Relaxed point defects in Sn3ZnO7 (P2/m)

Each is one defect in a periodic cell, named by the atoms that it adds and removes. Nearby atoms may have rearranged, and its site needn't be the most stable one. Unless it was free, the lattice is the bulk crystal's, which may come from another functional.

One O vacancy (O83Sn36Zn12, charge +2), loosely relaxed in r2SCAN:
131
Lattice="0 9.6563 0 -0.5514 0 10.7497 16.0288 0 0.4257" pbc="T T T"
Sn 0.005 6.437 0.018
O 1.888 3.238 0.716
O 1.89 9.639 0.714
O 4.665 4.801 0.769
O 4.662 8.073 0.767
O 1.85 6.437 0.856
Sn 6.064 3.37 1.138
Sn 5.861 6.439 1.064
Sn 6.064 9.5 1.137
O 9.365 0.012 1.218
O 9.363 3.205 1.218
Zn 2.75 4.829 1.162
Zn 2.748 8.046 1.16
O 9.541 6.437 1.261
Zn 2.025 1.609 1.557
O 6.937 1.607 1.564
O 15.499 4.819 1.639
O 7.173 4.933 1.628
O 7.176 7.939 1.629
O 15.501 8.054 1.64
O 15.7 1.609 1.707
Sn 8.996 1.609 2.468
Sn 9.053 4.837 2.478
Sn 9.054 8.035 2.479
O 5.119 0.029 2.98
O 5.118 3.188 2.981
O 5.16 6.437 3.041
O 13.605 0.015 3.214
O 13.604 3.201 3.214
O 13.589 6.437 3.233
O 10.8 1.609 3.294
O 10.841 4.806 3.319
O 10.841 8.069 3.32
O 2.668 1.609 3.438
O 2.704 4.809 3.402
O 2.704 8.064 3.402
Sn 14.824 1.609 3.548
Sn 14.809 4.826 3.526
Sn 14.81 8.047 3.526
O 8.311 0.006 3.603
O 0.087 3.22 3.582
O 8.311 3.21 3.604
O 0.064 6.437 3.571
O 0.088 9.654 3.582
Zn 11.738 0.023 3.681
Zn 11.737 3.195 3.68
O 8.433 6.436 3.665
Zn 11.716 6.437 3.668
Sn 4.691 1.608 4.22
Sn 4.678 4.827 4.206
Sn 4.678 8.047 4.206
Sn 1.839 6.437 4.479
Sn 1.828 3.234 4.567
Sn 1.829 9.64 4.567
O 6.472 4.819 5.136
O 6.472 8.054 5.136
O 6.471 1.608 5.161
O 3.852 0.008 5.314
O 3.852 3.208 5.313
O 3.832 6.437 5.315
O 14.157 1.609 5.525
O 14.148 4.821 5.51
O 14.148 8.052 5.51
Sn 7.747 -0.001 5.572
Sn 7.747 3.218 5.572
Sn 7.749 6.437 5.565
O 1.351 1.609 5.7
O 1.36 4.852 5.688
O 1.359 8.022 5.688
O 11.666 0.005 5.832
O 11.666 3.213 5.832
O 11.659 6.437 5.832
O 9.015 1.609 5.943
O 9.012 4.817 5.956
O 9.012 8.057 5.956
Sn 13.654 3.219 6.699
Sn 13.654 6.437 6.683
Sn 13.654 9.654 6.699
Sn 10.797 1.609 6.934
Sn 10.795 4.827 6.937
Sn 10.796 8.047 6.937
O 7.107 0.001 7.506
Zn 3.793 3.221 7.544
O 7.108 3.217 7.506
Zn 3.784 6.437 7.509
O 7.119 6.438 7.489
Zn 3.792 9.653 7.547
O 15.438 3.224 7.611
O 15.436 6.437 7.599
O 15.438 9.65 7.611
Sn 0.685 1.609 7.677
Sn 0.688 4.836 7.666
Sn 0.688 8.038 7.666
O 12.771 1.609 7.786
O 4.706 4.83 7.824
O 12.769 4.827 7.774
O 4.706 8.044 7.823
O 12.77 8.046 7.775
O 4.686 1.609 7.885
O 1.916 3.222 7.94
O 1.916 9.653 7.94
O 1.92 6.438 7.971
O 10.265 0.003 8.069
O 10.265 3.215 8.069
O 10.262 6.437 8.071
Sn 6.508 1.609 8.686
Sn 6.502 4.832 8.676
Sn 6.501 8.041 8.677
O -0.048 1.609 9.536
O -0.003 4.845 9.545
O -0.004 8.03 9.544
O 8.341 1.608 9.575
O 8.338 4.825 9.583
O 8.338 8.049 9.582
O 5.945 0.015 9.933
O 5.945 3.203 9.933
O 5.982 6.436 9.899
Zn 12.711 1.609 10.024
Sn 9.582 0.001 10.054
Sn 9.582 3.216 10.054
Zn 12.728 4.833 10.051
Sn 9.587 6.437 10.059
Zn 12.728 8.041 10.05
O 13.617 0.007 10.385
O 10.816 1.609 10.395
O 13.618 3.21 10.384
O 10.823 4.819 10.374
O 13.647 6.437 10.353
O 10.823 8.056 10.375
Sn 15.468 3.242 11.139
Sn 15.468 9.632 11.139

One Zn vacancy (O84Sn36Zn11, charge -2), loosely relaxed in r2SCAN:
131
Lattice="0 9.6563 0 -0.5514 0 10.7497 16.0288 0 0.4257" pbc="T T T"
O 4.624 1.614 0.784
O 4.62 4.827 0.803
O 4.624 8.041 0.784
O 1.803 0 0.872
O 1.803 3.218 0.866
O 1.804 6.437 0.866
Sn 5.875 -0.001 1.093
Sn 5.876 3.217 1.105
Sn 5.876 6.438 1.105
Zn 2.733 1.608 1.156
Zn 2.726 4.828 1.156
Zn 2.733 8.048 1.157
O 9.469 0 1.254
O 9.476 3.219 1.258
O 9.476 6.438 1.258
O 7.097 1.615 1.625
O 15.433 1.606 1.621
O 7.092 4.828 1.636
O 15.429 4.827 1.615
O 7.097 8.04 1.624
O 15.433 8.048 1.621
Sn 8.962 1.609 2.468
Sn 8.968 4.828 2.467
Sn 8.962 8.047 2.468
O 5.18 3.21 3.095
O 5.181 6.445 3.095
O 5.208 9.655 3.076
O 13.558 3.216 3.239
O 13.558 6.438 3.24
O 13.561 9.655 3.25
O 10.783 1.609 3.302
O 10.788 4.828 3.302
O 10.783 8.048 3.302
O 2.686 1.626 3.388
O 2.692 4.827 3.389
O 2.685 8.03 3.389
Sn 14.801 1.607 3.527
Sn 14.788 4.827 3.521
Sn 14.802 8.048 3.527
O 0.056 0 3.575
O 0.045 3.225 3.555
O 0.045 6.43 3.555
O 8.38 0 3.669
Zn 11.676 0 3.66
O 8.377 3.222 3.665
Zn 11.676 3.217 3.662
O 8.377 6.434 3.665
Zn 11.676 6.44 3.662
Sn 4.68 4.828 4.233
Sn 4.677 1.596 4.26
Sn 4.677 8.059 4.262
Sn 1.847 -0.001 4.531
Sn 1.831 3.217 4.488
Sn 1.831 6.437 4.488
O 6.494 1.614 5.168
O 6.474 4.828 5.184
O 6.495 8.042 5.168
O 3.803 -0.001 5.253
O 3.808 3.229 5.329
O 3.807 6.425 5.328
O 14.13 1.615 5.505
O 14.15 4.828 5.517
O 14.13 8.04 5.506
Sn 7.736 0 5.602
O 1.281 1.625 5.641
Sn 7.742 3.221 5.596
O 1.298 4.827 5.643
Sn 7.742 6.435 5.596
O 1.281 8.03 5.641
O 11.668 0 5.836
O 11.674 3.221 5.836
O 11.674 6.435 5.836
O 9.043 4.828 5.949
O 9.039 1.616 5.957
O 9.039 8.041 5.957
Sn 13.656 0 6.688
Sn 13.671 3.216 6.701
Sn 13.671 6.439 6.701
Sn 10.796 1.612 6.945
Sn 10.802 4.828 6.939
Sn 10.796 8.045 6.945
O 7.238 0 7.542
O 7.177 3.245 7.528
O 7.178 6.411 7.528
O 15.402 -0.001 7.614
Zn 3.834 3.142 7.56
O 15.442 3.208 7.623
O 15.442 6.447 7.623
Zn 3.834 6.511 7.571
Sn 0.753 1.581 7.676
Sn 0.701 4.827 7.653
Sn 0.752 8.074 7.675
O 4.745 1.568 7.763
O 12.768 1.614 7.775
O 12.781 4.827 7.777
O 12.768 8.041 7.775
O 4.747 8.085 7.759
O 1.926 3.233 7.938
O 4.673 4.826 7.862
O 1.926 6.422 7.938
O 1.898 -0.001 7.973
O 10.311 0 8.09
O 10.307 3.224 8.09
O 10.308 6.432 8.09
Sn 6.446 1.593 8.679
Sn 6.484 4.829 8.707
Sn 6.446 8.063 8.679
O -0.002 1.622 9.559
O 8.353 1.622 9.558
O 0.009 4.828 9.552
O 8.366 4.828 9.582
O -0.002 8.034 9.559
O 8.352 8.034 9.557
O 6.02 3.23 9.946
O 6.017 6.425 9.945
O 6.086 -0.001 9.972
Zn 12.715 1.606 10.036
Zn 12.716 4.827 10.039
Zn 12.715 8.049 10.036
Sn 9.539 0 10.056
Sn 9.566 3.216 10.068
Sn 9.567 6.441 10.068
O 13.636 -0.001 10.323
O 13.633 3.218 10.319
O 13.633 6.437 10.319
O 10.821 1.603 10.385
O 10.827 4.828 10.394
O 10.821 8.054 10.385
Sn 15.474 0 11.161
Sn 15.464 3.217 11.17
Sn 15.464 6.438 11.17

One Zn vacancy (O84Sn36Zn11, charge -1, atomic moments summing to 0.9 μB), loosely relaxed in r2SCAN:
131
Lattice="0 9.6563 0 -0.5514 0 10.7497 16.0288 0 0.4257" pbc="T T T"
Sn 0.001 0 -0.001
Sn 16.02 3.217 0.431
Sn 16.02 6.438 0.431
O 4.619 1.614 0.779
O 4.622 4.827 0.793
O 4.62 8.041 0.779
O 1.808 0.001 0.881
O 1.808 3.22 0.875
O 1.809 6.437 0.874
Sn 5.864 -0.001 1.091
Sn 5.87 3.215 1.102
Sn 5.871 6.439 1.101
O 9.477 0 1.25
Zn 2.725 1.609 1.178
Zn 2.725 4.829 1.161
Zn 2.726 8.049 1.177
O 9.476 3.219 1.252
O 9.475 6.437 1.251
O 7.104 1.61 1.582
O 15.437 1.607 1.631
O 7.097 4.827 1.596
O 15.434 4.827 1.623
O 7.103 8.046 1.582
O 15.438 8.048 1.631
Sn 8.96 1.608 2.461
Sn 8.965 4.828 2.459
Sn 8.96 8.047 2.461
O 5.212 0 3.071
O 5.186 3.211 3.095
O 5.187 6.444 3.095
O 13.556 3.216 3.25
O 13.556 6.439 3.25
O 13.559 -0.001 3.26
O 10.772 1.61 3.311
O 10.774 4.828 3.314
O 10.772 8.047 3.311
O 2.689 1.627 3.401
O 2.697 4.828 3.403
O 2.688 8.029 3.4
Sn 14.799 1.606 3.533
Sn 14.783 4.828 3.525
Sn 14.8 8.049 3.533
O 0.057 0 3.59
O 0.041 3.227 3.568
O 8.357 3.221 3.65
O 0.041 6.429 3.568
O 8.365 -0.001 3.656
Zn 11.673 0 3.658
Zn 11.674 3.218 3.661
O 8.356 6.433 3.65
Zn 11.674 6.439 3.661
Sn 4.68 4.828 4.234
Sn 4.677 1.594 4.256
Sn 4.676 8.061 4.254
Sn 1.844 0 4.544
Sn 1.824 3.218 4.493
Sn 1.825 6.439 4.494
O 6.491 1.611 5.169
O 6.469 4.826 5.193
O 6.49 8.043 5.171
O 3.811 -0.001 5.258
O 3.813 3.227 5.338
O 3.814 6.429 5.337
O 14.133 1.615 5.514
O 14.153 4.828 5.526
O 14.133 8.04 5.514
Sn 7.737 -0.001 5.59
Sn 7.742 3.217 5.584
Sn 7.741 6.437 5.585
O 1.298 1.629 5.659
O 1.321 4.828 5.665
O 1.298 8.028 5.66
O 11.663 0 5.84
O 11.668 3.222 5.84
O 11.667 6.435 5.84
O 9.026 1.613 5.968
O 9.023 4.827 5.963
O 9.026 8.042 5.967
Sn 13.654 -0.001 6.69
Sn 13.668 3.216 6.704
Sn 13.669 6.439 6.704
Sn 10.796 1.611 6.942
Sn 10.798 4.828 6.935
Sn 10.796 8.045 6.942
O 7.218 0 7.542
Zn 3.794 3.157 7.543
O 7.139 3.23 7.521
O 7.141 6.421 7.521
Zn 3.796 6.501 7.546
O 15.447 3.207 7.625
O 15.446 6.448 7.625
O 15.405 9.655 7.618
Sn 0.742 1.579 7.685
O 4.819 1.624 7.65
Sn 0.693 4.828 7.664
O 4.807 8.038 7.669
Sn 0.744 8.077 7.685
O 12.765 1.613 7.777
O 12.775 4.827 7.779
O 12.764 8.041 7.777
O 4.657 4.827 7.851
O 1.907 0 7.975
O 1.931 3.231 7.961
O 1.931 6.424 7.959
O 10.301 0 8.091
O 10.288 3.223 8.087
O 10.288 6.433 8.086
Sn 6.509 1.593 8.7
Sn 6.482 4.826 8.704
Sn 6.504 8.06 8.697
O 0.001 1.621 9.567
O 8.37 1.611 9.579
O 0.017 4.828 9.56
O 8.357 4.826 9.581
O 0.002 8.035 9.567
O 8.366 8.045 9.578
O 5.995 0 9.915
O 5.977 3.211 9.91
O 5.981 6.439 9.913
Zn 12.739 1.608 10.033
Zn 12.731 4.828 10.036
Zn 12.738 8.047 10.033
Sn 9.587 3.22 10.073
Sn 9.584 6.436 10.072
Sn 9.592 9.655 10.073
O 13.646 -0.001 10.327
O 13.645 3.221 10.318
O 13.645 6.435 10.318
O 10.841 1.612 10.386
O 10.835 4.829 10.389
O 10.84 8.043 10.385

One Sn vacancy (O84Sn35Zn12, charge -4), loosely relaxed in r2SCAN:
131
Lattice="0 9.6563 0 -0.5514 0 10.7497 16.0288 0 0.4257" pbc="T T T"
O 4.627 1.61 0.692
O 4.636 4.866 0.678
O 4.635 8.01 0.679
O 1.858 0.005 0.807
O 1.858 3.215 0.808
O 1.83 6.438 0.818
Sn 5.868 6.438 1.125
Sn 5.829 0.003 1.167
Sn 5.829 3.217 1.166
Zn 2.771 4.829 1.177
Zn 2.77 8.047 1.178
O 9.512 0.002 1.276
Zn 2.793 1.61 1.326
O 9.512 3.218 1.276
O 9.528 6.439 1.283
O 7.126 1.61 1.574
O 15.457 1.609 1.595
O 7.137 4.848 1.582
O 15.443 4.826 1.587
O 7.137 8.029 1.582
O 15.443 8.049 1.587
Sn 8.932 1.61 2.493
Sn 8.96 4.828 2.482
Sn 8.96 8.049 2.482
O 5.119 3.298 3.008
O 5.12 9.579 3.009
O 5.181 6.438 3.099
O 13.562 0.011 3.225
O 13.561 3.207 3.225
O 13.557 6.437 3.216
O 2.393 1.609 3.296
O 10.773 1.61 3.308
O 10.789 4.827 3.322
O 2.633 4.865 3.336
O 2.633 8.011 3.336
O 10.789 8.049 3.321
Sn 14.846 1.61 3.517
Sn 14.808 4.822 3.506
O 0.025 6.437 3.522
Sn 14.808 8.052 3.506
O 0.024 3.239 3.585
O 0.023 9.636 3.584
Zn 11.679 0.009 3.65
O 8.396 3.236 3.679
Zn 11.679 3.211 3.65
O 8.392 6.438 3.692
Zn 11.68 6.438 3.651
O 8.396 9.64 3.679
Sn 4.673 4.757 4.21
Sn 4.674 8.118 4.21
Sn 1.901 0.03 4.455
Sn 1.902 3.189 4.454
Sn 1.827 6.437 4.468
O 6.461 4.843 5.232
O 6.461 8.033 5.233
O 6.504 1.61 5.264
O 3.793 6.438 5.31
O 3.659 3.487 5.432
O 3.658 9.386 5.432
O 14.122 1.609 5.497
O 14.106 4.838 5.494
O 14.106 8.038 5.494
Sn 7.651 0.041 5.599
Sn 7.652 3.179 5.6
O 1.184 4.837 5.591
Sn 7.708 6.438 5.617
O 1.184 8.037 5.591
O 1.289 1.61 5.671
O 11.668 3.226 5.842
O 11.644 6.438 5.839
O 11.668 9.651 5.842
O 9.066 1.61 6.001
O 8.994 4.812 6.004
O 8.994 8.065 6.004
Sn 13.655 3.222 6.673
Sn 13.642 6.438 6.685
Sn 13.655 9.653 6.674
Sn 10.77 4.825 6.94
Sn 10.77 8.052 6.941
Sn 10.797 1.61 6.96
Zn 3.842 0.002 7.382
Zn 3.842 3.218 7.384
Zn 3.848 6.438 7.41
O 15.411 0.003 7.616
Sn 0.727 1.61 7.634
O 7.144 3.227 7.593
O 15.411 3.216 7.616
Sn 0.707 4.826 7.601
O 7.144 6.438 7.568
O 15.401 6.437 7.626
Sn 0.708 8.049 7.6
O 7.144 9.651 7.593
O 12.781 1.61 7.77
O 12.768 4.83 7.769
O 12.768 8.045 7.769
O 1.926 3.232 7.935
O 4.695 4.834 7.932
O 1.934 6.438 7.862
O 4.696 8.042 7.931
O 1.926 9.644 7.935
O 4.655 1.61 7.966
O 10.35 3.225 8.128
O 10.324 6.438 8.109
O 10.351 9.652 8.128
Sn 6.479 1.61 8.771
Sn 6.502 4.823 8.768
Sn 6.502 8.054 8.767
O 0.013 1.61 9.514
O 0.021 4.834 9.505
O 0.021 8.042 9.505
O 8.411 1.61 9.579
O 8.418 4.832 9.586
O 8.418 8.045 9.585
Zn 12.767 1.609 10.025
O 6.057 3.223 9.996
Zn 12.762 4.822 10.012
O 6.09 6.439 9.973
Zn 12.761 8.053 10.014
O 6.057 9.652 9.997
Sn 9.61 0.003 10.101
Sn 9.61 3.218 10.101
Sn 9.619 6.439 10.101
O 13.682 0 10.304
O 13.682 3.219 10.304
O 13.664 6.438 10.299
O 10.88 1.611 10.413
O 10.88 4.829 10.419
O 10.879 8.049 10.42
Sn -0.504 -0.001 10.724
Sn -0.504 3.219 10.724
Sn -0.527 6.438 10.716

One Sn vacancy (O84Sn35Zn12, charge -3, atomic moments summing to 0.9 μB), loosely relaxed in r2SCAN:
131
Lattice="0 9.6563 0 -0.5514 0 10.7497 16.0288 0 0.4257" pbc="T T T"
O 4.628 1.612 0.696
O 4.633 4.865 0.718
O 4.631 8.017 0.726
O 1.867 0.005 0.805
O 1.871 3.213 0.802
O 1.835 6.437 0.816
Sn 5.885 6.439 1.142
Sn 5.85 0.013 1.161
Sn 5.849 3.213 1.161
Zn 2.762 4.831 1.196
Zn 2.759 8.042 1.2
O 9.506 0.003 1.274
Zn 2.795 1.606 1.334
O 9.506 3.22 1.273
O 9.516 6.44 1.281
O 7.127 1.611 1.584
O 15.478 1.609 1.598
O 7.134 4.841 1.59
O 15.464 4.824 1.589
O 7.131 8.04 1.593
O 15.462 8.048 1.589
Sn 8.946 1.611 2.491
Sn 8.969 4.828 2.484
Sn 8.969 8.05 2.484
O 5.098 3.301 2.999
O 5.083 9.573 2.997
O 5.187 6.438 3.109
O 13.568 0.01 3.215
O 13.568 3.208 3.215
O 13.562 6.436 3.206
O 2.413 1.607 3.297
O 10.777 1.611 3.316
O 10.789 4.828 3.33
O 2.645 4.865 3.339
O 2.645 8.009 3.34
O 10.789 8.05 3.33
Sn 14.845 1.609 3.514
Sn 14.809 4.823 3.503
O 0.034 6.437 3.518
Sn 14.809 8.05 3.503
O 0.032 3.238 3.577
O 0.031 9.636 3.578
Zn 11.689 0.009 3.651
O 8.385 3.231 3.676
Zn 11.688 3.213 3.651
O 8.383 6.439 3.687
Zn 11.688 6.439 3.652
O 8.384 9.646 3.675
Sn 4.671 4.765 4.224
Sn 4.67 8.104 4.226
Sn 1.896 0.029 4.456
Sn 1.898 3.188 4.455
Sn 1.824 6.436 4.475
O 6.458 4.839 5.231
O 6.458 8.038 5.229
O 6.486 1.609 5.268
O 3.793 6.436 5.323
O 3.669 3.473 5.432
O 3.669 9.399 5.433
O 14.125 1.609 5.494
O 14.108 4.837 5.49
O 14.108 8.038 5.49
Sn 7.665 0.036 5.598
Sn 7.663 3.185 5.597
O 1.195 4.832 5.591
Sn 7.71 6.439 5.613
O 1.196 8.04 5.591
O 1.298 1.609 5.667
O 11.665 3.224 5.84
O 11.642 6.438 5.838
O 11.664 9.653 5.84
O 9.052 1.611 6.006
O 8.989 4.814 6.007
O 8.989 8.064 6.007
Sn 13.655 3.221 6.671
Sn 13.642 6.437 6.681
Sn 13.655 9.654 6.671
Sn 10.773 4.825 6.939
Sn 10.774 8.052 6.939
Sn 10.798 1.61 6.956
Zn 3.832 0.001 7.38
Zn 3.833 3.219 7.381
Zn 3.845 6.437 7.417
O 15.414 0.002 7.613
Sn 0.719 1.609 7.628
O 7.125 3.225 7.583
O 15.414 3.216 7.613
Sn 0.704 4.825 7.599
O 7.122 6.439 7.56
O 15.403 6.437 7.622
Sn 0.704 8.049 7.599
O 7.126 9.653 7.582
O 12.781 1.61 7.768
O 12.769 4.829 7.766
O 12.77 8.045 7.766
O 4.664 1.609 7.94
O 1.929 3.229 7.929
O 4.684 4.83 7.947
O 1.933 6.438 7.858
O 4.684 8.046 7.944
O 1.929 9.646 7.928
O 10.34 3.224 8.123
O 10.315 6.438 8.106
O 10.341 9.653 8.122
Sn 6.495 1.611 8.769
Sn 6.504 4.826 8.767
Sn 6.505 8.053 8.765
O 0.021 1.609 9.515
O 0.032 4.833 9.509
O 0.032 8.042 9.509
O 8.408 1.61 9.581
O 8.41 4.832 9.586
O 8.41 8.047 9.586
Zn 12.767 1.609 10.019
O 6.042 3.222 9.987
Zn 12.758 4.821 10.003
O 6.067 6.441 9.976
Zn 12.758 8.053 10.006
O 6.04 9.655 9.986
Sn 9.614 0.003 10.1
Sn 9.613 3.219 10.099
Sn 9.616 6.439 10.099
O 13.681 -0.001 10.304
O 13.682 3.219 10.303
O 13.661 6.437 10.296
O 10.879 1.611 10.411
O 10.875 4.831 10.415
O 10.875 8.047 10.417
Sn -0.509 0 10.721
Sn -0.507 3.217 10.721
Sn -0.536 6.437 10.712

One interstitial O atom (O85Sn36Zn12, charge -2), loosely relaxed in r2SCAN:
133
Lattice="0 9.6563 0 -0.5514 0 10.7497 16.0288 0 0.4257" pbc="T T T"
Sn 0.006 3.226 0.024
Sn 0.005 9.653 0.022
Sn 15.985 6.44 0.448
O 4.609 1.611 0.761
O 4.617 4.84 0.776
O 1.807 6.441 0.846
O 4.618 8.038 0.776
O 1.843 3.237 0.855
O 1.843 9.643 0.854
Sn 5.857 3.224 1.074
Sn 5.883 6.439 1.081
Sn 5.858 9.654 1.074
O 9.481 0.026 1.224
Zn 2.712 1.612 1.156
O 9.479 3.199 1.223
Zn 2.724 4.85 1.172
O 9.423 6.439 1.186
Zn 2.726 8.033 1.173
O 7.071 1.611 1.567
O 7.098 4.827 1.564
O 7.099 8.052 1.564
O 15.555 1.611 1.68
O 15.455 4.838 1.661
O 15.45 8.042 1.66
O 12.747 1.61 2.043
Sn 8.983 4.828 2.421
Sn 8.985 8.051 2.421
Sn 8.898 1.612 2.473
Zn 11.713 0.133 2.968
Zn 11.708 3.089 2.977
O 5.176 0.004 3.066
O 5.177 3.217 3.066
O 10.842 4.804 3.15
O 5.2 6.439 3.079
O 10.844 8.076 3.146
O 13.622 6.44 3.325
O 2.718 1.611 3.397
Sn 14.474 1.611 3.376
O 2.726 4.841 3.416
O 2.726 8.04 3.415
O 0.067 0.006 3.536
O 10.55 1.61 3.531
O 0.067 3.217 3.536
O 8.262 3.266 3.609
O 13.538 3.416 3.596
Sn 14.876 4.86 3.607
O 0.153 6.441 3.569
O 8.387 6.44 3.626
Zn 11.71 6.441 3.613
Sn 14.875 8.02 3.608
O 13.538 9.465 3.604
O 8.261 9.612 3.609
Sn 4.68 1.611 4.23
Sn 4.695 4.823 4.224
Sn 4.694 8.054 4.225
Sn 1.802 0.012 4.476
Sn 1.801 3.211 4.476
Sn 1.881 6.441 4.548
O 6.468 1.61 5.174
O 6.466 4.835 5.192
O 6.465 8.043 5.192
O 3.825 0 5.33
O 3.824 3.221 5.33
O 3.856 6.438 5.348
O 14.264 1.612 5.47
Sn 7.761 0.001 5.57
Sn 7.76 3.22 5.57
O 14.323 4.895 5.644
Sn 7.748 6.439 5.561
O 14.324 7.98 5.646
O 1.388 1.611 5.695
O 1.372 4.823 5.693
O 1.373 8.056 5.694
O 11.66 3.256 5.845
O 11.682 6.438 5.816
O 11.66 9.623 5.848
O 9.015 4.84 5.94
O 9.016 8.038 5.94
O 8.99 1.611 5.995
Sn 13.656 0.008 6.583
Sn 13.656 3.212 6.586
Sn 13.662 6.438 6.773
Sn 10.84 1.611 6.897
Sn 10.81 4.819 6.91
Sn 10.811 8.059 6.911
Zn 3.766 0.001 7.496
Zn 3.767 3.22 7.497
O 7.093 3.227 7.491
Zn 3.79 6.438 7.538
O 7.109 6.439 7.495
O 7.094 9.652 7.491
O 15.419 0.004 7.62
O 12.806 1.61 7.647
O 15.418 3.219 7.62
Sn 0.647 1.612 7.667
Sn 0.67 4.823 7.675
O 15.437 6.439 7.721
Sn 0.67 8.056 7.675
O 4.681 1.61 7.825
O 4.687 4.823 7.845
O 12.767 4.826 7.787
O 12.768 8.05 7.788
O 4.687 8.055 7.845
O 1.919 6.439 7.947
O 1.905 0.006 7.971
O 10.223 0.001 8.035
O 1.905 3.217 7.971
O 10.224 3.221 8.035
O 10.274 6.439 8.047
Sn 6.483 1.611 8.679
Sn 6.499 4.83 8.688
Sn 6.499 8.048 8.687
O 0.059 1.613 9.589
O 8.316 1.611 9.557
O 0.01 4.831 9.576
O 8.357 4.836 9.553
O 0.01 8.049 9.576
O 8.357 8.043 9.553
O 5.971 3.223 9.897
O 5.975 6.439 9.893
O 5.972 9.654 9.897
Sn 9.579 0.008 10.016
Sn 9.578 3.216 10.015
Zn 12.764 4.781 9.976
Sn 9.614 6.439 10.037
Zn 12.765 8.097 9.975
O 10.792 1.612 10.279
O 13.619 6.439 10.312
O 13.644 0.04 10.406
O 13.64 3.185 10.416
O 10.844 4.819 10.36
O 10.844 8.06 10.359
Zn 12.642 1.609 10.92

One interstitial O atom (O85Sn36Zn12, charge -1, atomic moments summing to 0.9 μB), loosely relaxed in r2SCAN:
133
Lattice="0 9.6563 0 -0.5514 0 10.7497 16.0288 0 0.4257" pbc="T T T"
Sn 16.016 3.227 0.469
Sn 15.991 6.439 0.459
Sn 16.016 9.651 0.469
O 4.601 1.611 0.763
O 4.609 4.84 0.781
O 1.812 6.439 0.848
O 4.609 8.038 0.78
O 1.814 3.225 0.893
O 1.814 9.653 0.893
Sn 5.851 3.225 1.068
Sn 5.881 6.439 1.078
Sn 5.851 9.653 1.068
O 9.511 0.032 1.225
Zn 2.713 1.611 1.19
O 9.51 3.191 1.225
Zn 2.716 4.838 1.187
O 9.438 6.439 1.188
Zn 2.716 8.041 1.185
O 7.069 1.611 1.556
O 7.1 4.823 1.566
O 7.1 8.056 1.566
O 15.46 1.611 1.674
O 15.457 4.841 1.676
O 15.458 8.037 1.676
O 12.463 1.612 1.87
Sn 8.9 1.611 2.441
Sn 8.986 4.83 2.414
Sn 8.986 8.049 2.413
Zn 11.742 0.089 2.9
Zn 11.741 3.134 2.902
O 5.182 0.005 3.066
O 5.182 3.217 3.066
O 5.201 6.439 3.076
O 10.849 4.799 3.15
O 10.849 8.082 3.151
O 13.606 6.44 3.338
O 2.722 1.611 3.421
O 2.723 4.836 3.427
O 2.723 8.044 3.427
O 10.632 1.611 3.477
Sn 14.693 1.612 3.525
O 13.592 3.319 3.458
O 13.592 9.561 3.454
O 0.086 0.008 3.574
O 0.086 3.216 3.574
O 8.313 3.241 3.606
Sn 14.855 4.85 3.605
O 0.123 6.44 3.596
O 8.407 6.439 3.621
Zn 11.695 6.44 3.632
Sn 14.855 8.03 3.605
O 8.313 9.636 3.606
Sn 4.699 1.611 4.231
Sn 4.704 4.826 4.223
Sn 4.704 8.052 4.223
Sn 1.833 0.007 4.511
Sn 1.833 3.215 4.51
Sn 1.872 6.44 4.548
O 6.488 1.611 5.169
O 6.484 4.83 5.174
O 6.483 8.048 5.174
O 3.841 0 5.336
O 3.841 3.221 5.336
O 3.855 6.439 5.344
O 14.263 1.611 5.541
Sn 7.772 0.002 5.568
Sn 7.773 3.22 5.568
O 14.27 4.86 5.62
Sn 7.755 6.439 5.554
O 14.269 8.02 5.619
O 1.382 1.611 5.712
O 1.372 4.826 5.708
O 1.372 8.053 5.708
O 11.682 6.439 5.812
O 11.679 3.246 5.867
O 9.026 4.841 5.922
O 9.026 8.038 5.922
O 11.679 9.634 5.866
O 9.027 1.611 5.95
Sn 13.641 0.014 6.662
Sn 13.642 3.209 6.661
Sn 13.663 6.44 6.747
Sn 10.843 1.611 6.924
Sn 10.813 4.819 6.901
Sn 10.813 8.06 6.9
O 7.107 -0.001 7.489
Zn 3.767 3.22 7.508
O 7.107 3.223 7.489
Zn 3.783 6.438 7.537
O 7.118 6.439 7.489
Zn 3.767 9.655 7.508
O 15.419 0 7.644
O 15.419 3.222 7.644
Sn 0.652 1.612 7.691
O 12.795 1.611 7.718
Sn 0.673 4.825 7.693
O 15.44 6.44 7.689
Sn 0.674 8.054 7.693
O 4.683 1.61 7.813
O 4.692 4.825 7.826
O 12.772 4.841 7.801
O 12.772 8.038 7.801
O 4.692 8.051 7.826
O 1.905 0.007 7.988
O 1.905 3.217 7.988
O 10.203 3.233 8.021
O 1.914 6.44 7.977
O 10.275 6.439 8.039
O 10.202 9.645 8.021
Sn 6.477 1.611 8.678
Sn 6.497 4.831 8.681
Sn 6.497 8.047 8.681
O 0.026 1.612 9.606
O 8.302 1.611 9.572
O -0.012 4.824 9.584
O 8.347 4.839 9.56
O 8.347 8.039 9.56
O -0.011 8.056 9.585
O 5.966 3.226 9.89
O 5.972 6.439 9.89
O 5.966 9.652 9.89
Sn 9.564 0.003 10
Sn 9.564 3.219 10
Zn 12.749 4.804 9.974
Sn 9.607 6.439 10.03
Zn 12.749 8.075 9.975
O 10.793 1.611 10.164
O 13.627 6.44 10.325
O 13.609 0.026 10.448
O 13.609 3.197 10.448
O 10.836 4.816 10.358
O 10.836 8.063 10.357
Zn 12.616 1.611 10.792
